Relaxed structures from a DFT study of HCN adsorbed on Co(0001)

They can include metastable forms and reference structures, such as a clean host or a free molecule. Learned potentials proposed many of the starting structures, and made any amorphous part.

A slab (CCo64HN, net moment 103.3 μB), relaxed in rev-vdW-DF2 with the first 32 atoms held:
67
Lattice="9.913 0 0 -4.9565 8.5849 0 0 0 22.5" pbc="T T F"
Co 0 1.431 6
Co 2.478 1.431 6
Co 4.957 1.431 6
Co 7.435 1.431 6
Co -1.239 3.577 6
Co 1.239 3.577 6
Co 3.717 3.577 6
Co 6.196 3.577 6
Co -2.478 5.723 6
Co 0 5.723 6
Co 2.478 5.723 6
Co 4.957 5.723 6
Co -3.717 7.87 6
Co -1.239 7.87 6
Co 1.239 7.87 6
Co 3.717 7.87 6
Co 1.239 0.715 8.001
Co 3.717 0.715 8.001
Co 6.196 0.715 8.001
Co 8.674 0.715 8.001
Co 0 2.862 8.001
Co 2.478 2.862 8.001
Co 4.957 2.862 8.001
Co 7.435 2.862 8.001
Co -1.239 5.008 8.001
Co 1.239 5.008 8.001
Co 3.717 5.008 8.001
Co 6.196 5.008 8.001
Co -2.478 7.154 8.001
Co 0 7.154 8.001
Co 2.478 7.154 8.001
Co 4.957 7.154 8.001
Co 0.008 1.427 10.029
Co 2.484 1.426 10.029
Co -1.228 3.578 10.028
Co 1.247 3.576 10.031
Co 3.72 3.579 10.029
Co 6.202 3.574 10.043
Co 0.009 5.728 10.034
Co 2.483 5.728 10.036
Co -3.71 7.862 10.035
Co -1.236 7.862 10.031
Co 1.246 7.879 10.045
Co 3.728 7.861 10.033
Co 4.965 1.428 10.055
Co 7.44 1.427 10.057
Co -2.483 5.708 10.053
Co 4.973 5.71 10.053
Co 1.244 0.705 11.97
Co 3.694 0.689 11.97
Co 8.707 0.69 11.971
Co 4.867 2.826 12.023
Co 7.537 2.829 12.025
Co 0.017 2.852 11.966
Co 2.473 2.854 11.966
Co -1.196 5.025 11.965
Co 1.244 5.009 11.975
Co 3.684 5.027 11.966
Co -2.478 7.139 11.97
Co 4.967 7.141 11.972
Co 0.008 7.172 11.975
Co 2.479 7.171 11.978
Co 6.201 0.743 12.065
Co 6.198 5.01 12.075
N 6.201 3.548 13.264
C 6.196 2.241 13.462
H 6.19 1.798 14.47

A slab (CCo64HN, net moment 103.2 μB), relaxed in rev-vdW-DF2 with the first 32 atoms held:
67
Lattice="9.913 0 0 -4.9565 8.5849 0 0 0 22.5" pbc="T T F"
Co 0 1.431 6
Co 2.478 1.431 6
Co 4.957 1.431 6
Co 7.435 1.431 6
Co -1.239 3.577 6
Co 1.239 3.577 6
Co 3.717 3.577 6
Co 6.196 3.577 6
Co -2.478 5.723 6
Co 0 5.723 6
Co 2.478 5.723 6
Co 4.957 5.723 6
Co -3.717 7.87 6
Co -1.239 7.87 6
Co 1.239 7.87 6
Co 3.717 7.87 6
Co 1.239 0.715 8.001
Co 3.717 0.715 8.001
Co 6.196 0.715 8.001
Co 8.674 0.715 8.001
Co 0 2.862 8.001
Co 2.478 2.862 8.001
Co 4.957 2.862 8.001
Co 7.435 2.862 8.001
Co -1.239 5.008 8.001
Co 1.239 5.008 8.001
Co 3.717 5.008 8.001
Co 6.196 5.008 8.001
Co -2.478 7.154 8.001
Co 0 7.154 8.001
Co 2.478 7.154 8.001
Co 4.957 7.154 8.001
Co -0.002 1.428 10.025
Co 4.947 1.416 10.05
Co 7.435 1.425 10.036
Co -1.236 3.57 10.03
Co 1.244 3.572 10.027
Co 3.728 3.578 10.031
Co 6.196 3.568 10.035
Co -2.473 5.71 10.024
Co 0.006 5.716 10.027
Co 2.489 5.721 10.036
Co 4.97 5.73 10.046
Co 1.252 7.865 10.03
Co 3.735 7.866 10.047
Co 2.489 1.425 10.058
Co -3.706 7.869 10.051
Co -1.23 7.868 10.06
Co 6.188 0.701 11.975
Co 8.647 0.722 11.97
Co 1.18 0.788 12.029
Co 0 2.865 11.963
Co 2.481 2.903 11.964
Co 4.944 2.85 11.973
Co 7.434 2.855 11.974
Co -1.229 4.996 11.963
Co 1.248 5.007 11.968
Co 3.733 5.018 11.972
Co 6.193 4.971 11.968
Co -2.444 7.055 12.028
Co 0.043 7.127 11.966
Co 2.5 7.152 11.974
Co 4.975 7.159 12.045
Co 3.716 0.708 12.089
N -2.506 8.562 13.298
C -3.643 7.902 13.443
H -4.06 7.659 14.433
